Relaxed structures: Ba4Au3Zn

In Ba4Au3Zn, a fraction x of the Au atoms was replaced by Cu. Every composition used one cell of 16 atoms with 6 of these sites, and the atoms and the lattice relaxed.

Ba4Au3Zn (Pmm2), relaxed in PBEsol (GPAW):
{"group": "Pmm2", "cell": {"a": 4.531, "b": 4.785, "c": 12.114}, "sites": [["Au", "1a", 0, 0, 0.7141], ["Au", "1b", 0, 0.5, 0.5667], ["Au", "1c", 0.5, 0, 0.1984], ["Ba", "1a", 0, 0, 0.9993], ["Ba", "1b", 0, 0.5, 0.2846], ["Ba", "1c", 0.5, 0, 0.5037], ["Ba", "1d", 0.5, 0.5, 0.7756], ["Zn", "1d", 0.5, 0.5, 0.0834]]}

Ba4Au3Zn (Pmm2), relaxed in HSE06 (our DFT code):
{"group": "Pmm2", "cell": {"a": 4.62, "b": 4.885, "c": 12.554}, "sites": [["Au", "1a", 0, 0, 0.7143], ["Au", "1b", 0, 0.5, 0.5665], ["Au", "1c", 0.5, 0, 0.1964], ["Ba", "1a", 0, 0, 0.9997], ["Ba", "1b", 0, 0.5, 0.2846], ["Ba", "1c", 0.5, 0, 0.5076], ["Ba", "1d", 0.5, 0.5, 0.7726], ["Zn", "1d", 0.5, 0.5, 0.084]]}

Ba4CuAu2Zn (Cm), relaxed in r2SCAN (our DFT code):
{"group": "Cm", "cell": {"a": 9.226, "b": 9.551, "c": 13.209, "beta": 110.43}, "sites": [["Au", "2a", 0.3494, 0, 0.2043], ["Au", "2a", 0.3579, 0, 0.72], ["Au", "4b", 0.2859, 0.2653, 0.5716], ["Ba", "2a", 0.0077, 0, 0.0016], ["Ba", "2a", 0.0134, 0, 0.5078], ["Ba", "2a", 0.4933, 0, 0.5044], ["Ba", "2a", 0.494, 0, 0.0013], ["Ba", "4b", 0.1373, 0.2527, 0.7747], ["Ba", "4b", 0.1424, 0.2538, 0.2846], ["Cu", "2a", 0.344, 0.5, 0.1835], ["Cu", "2a", 0.3473, 0.5, 0.6926], ["Zn", "4b", 0.2937, 0.2615, 0.0871]]}

Ba4CuAu2Zn (Cm), relaxed in HSE06 (our DFT code):
{"group": "Cm", "cell": {"a": 9.268, "b": 9.633, "c": 13.532, "beta": 110.02}, "sites": [["Au", "2a", 0.3478, 0, 0.1992], ["Au", "2a", 0.3571, 0, 0.7159], ["Au", "4b", 0.2867, 0.2619, 0.5733], ["Ba", "2a", 0.0043, 0, 0.0024], ["Ba", "2a", 0.0122, 0, 0.5098], ["Ba", "2a", 0.4963, 0, 0.5063], ["Ba", "2a", 0.4967, 0, 0.9997], ["Ba", "4b", 0.1363, 0.2514, 0.7727], ["Ba", "4b", 0.1427, 0.2531, 0.2852], ["Cu", "2a", 0.3454, 0.5, 0.1876], ["Cu", "2a", 0.3468, 0.5, 0.6932], ["Zn", "4b", 0.2939, 0.2557, 0.0875]]}

Ba8Cu3Au3Zn2 (Fmm2), relaxed in r2SCAN (our DFT code):
{"group": "Fmm2", "cell": {"a": 9.298, "b": 9.314, "c": 25.116}, "sites": [["Au", "4a", 0, 0, 0.6487], ["Au", "8b", 0.25, 0.25, 0.4588], ["Ba", "4a", 0, 0, 0.4976], ["Ba", "4a", 0, 0, 0.9963], ["Ba", "8b", 0.25, 0.25, 0.1077], ["Ba", "8c", 0, 0.248, 0.362], ["Ba", "8d", 0.2447, 0, 0.7495], ["Cu", "4a", 0, 0, 0.1573], ["Cu", "8d", 0.2493, 0, 0.9029], ["Zn", "8c", 0, 0.2402, 0.2063]]}

Ba8Cu3Au3Zn2 (Fmm2), relaxed in HSE06 (our DFT code):
{"group": "Fmm2", "cell": {"a": 9.301, "b": 9.454, "c": 25.891}, "sites": [["Au", "4a", 0, 0, 0.6503], ["Au", "8b", 0.25, 0.25, 0.4585], ["Ba", "4a", 0, 0, 0.4968], ["Ba", "4a", 0, 0, 0.9952], ["Ba", "8b", 0.25, 0.25, 0.1079], ["Ba", "8c", 0, 0.2487, 0.3633], ["Ba", "8d", 0.2469, 0, 0.749], ["Cu", "4a", 0, 0, 0.1557], ["Cu", "8d", 0.25, 0, 0.903], ["Zn", "8c", 0, 0.2444, 0.2064]]}

Ba8Cu5AuZn2 (Fmm2), relaxed in r2SCAN (our DFT code) (doubtful: it relaxed to a cell whose proportions differ from the given one's by over 8%):
{"group": "Fmm2", "cell": {"a": 9.011, "b": 9.061, "c": 27.219}, "sites": [["Au", "4a", 0, 0, 0.0445], ["Ba", "4a", 0, 0, 0.3892], ["Ba", "4a", 0, 0, 0.8901], ["Ba", "8b", 0.25, 0.25, 0.0061], ["Ba", "8c", 0, 0.2492, 0.136], ["Ba", "8d", 0.2499, 0, 0.2514], ["Cu", "4a", 0, 0, 0.5504], ["Cu", "8b", 0.25, 0.25, 0.3413], ["Cu", "8d", 0.2415, 0, 0.5938], ["Zn", "8c", 0, 0.2494, 0.7973]]}

Ba8Cu5AuZn2 (Fmm2), relaxed in HSE06 (our DFT code):
{"group": "Fmm2", "cell": {"a": 9.205, "b": 9.298, "c": 26.897}, "sites": [["Au", "4a", 0, 0, 0.4567], ["Ba", "4a", 0, 0, 0.11], ["Ba", "4a", 0, 0, 0.609], ["Ba", "8b", 0.25, 0.25, 0.4942], ["Ba", "8c", 0, 0.2499, 0.7489], ["Ba", "8d", 0.2487, 0, 0.364], ["Cu", "4a", 0, 0, 0.9516], ["Cu", "8b", 0.25, 0.25, 0.1568], ["Cu", "8c", 0, 0.2434, 0.9051], ["Zn", "8d", 0.2498, 0, 0.7044]]}

Ba4Cu3Zn (Pmm2), relaxed in PBEsol (GPAW):
{"group": "Pmm2", "cell": {"a": 4.45, "b": 4.504, "c": 12.838}, "sites": [["Ba", "1a", 0, 0, 0.9999], ["Ba", "1b", 0, 0.5, 0.4913], ["Ba", "1c", 0.5, 0, 0.7176], ["Ba", "1d", 0.5, 0.5, 0.2259], ["Cu", "1a", 0, 0, 0.3137], ["Cu", "1b", 0, 0.5, 0.8127], ["Cu", "1c", 0.5, 0, 0.4045], ["Zn", "1d", 0.5, 0.5, 0.9088]]}

Ba4Cu3Zn (Pmm2), relaxed in r2SCAN (our DFT code) (doubtful: it relaxed to a cell whose proportions differ from the given one's by over 8%):
{"group": "Pmm2", "cell": {"a": 4.441, "b": 4.442, "c": 14.385}, "sites": [["Ba", "1a", 0, 0, 0.5152], ["Ba", "1b", 0, 0.5, 0.7685], ["Ba", "1c", 0.5, 0, 0.0049], ["Ba", "1d", 0.5, 0.5, 0.2758], ["Cu", "1a", 0, 0, 0.1796], ["Cu", "1c", 0.5, 0, 0.6793], ["Cu", "1d", 0.5, 0.5, 0.6044], ["Zn", "1b", 0, 0.5, 0.098]]}

Ba4Cu3Zn (Pmm2), relaxed in HSE06 (our DFT code):
{"group": "Pmm2", "cell": {"a": 4.562, "b": 4.591, "c": 13.897}, "sites": [["Ba", "1a", 0, 0, 0.5138], ["Ba", "1b", 0, 0.5, 0.7708], ["Ba", "1c", 0.5, 0, 0.0028], ["Ba", "1d", 0.5, 0.5, 0.2781], ["Cu", "1a", 0, 0, 0.1835], ["Cu", "1c", 0.5, 0, 0.6846], ["Cu", "1d", 0.5, 0.5, 0.5997], ["Zn", "1b", 0, 0.5, 0.0924]]}
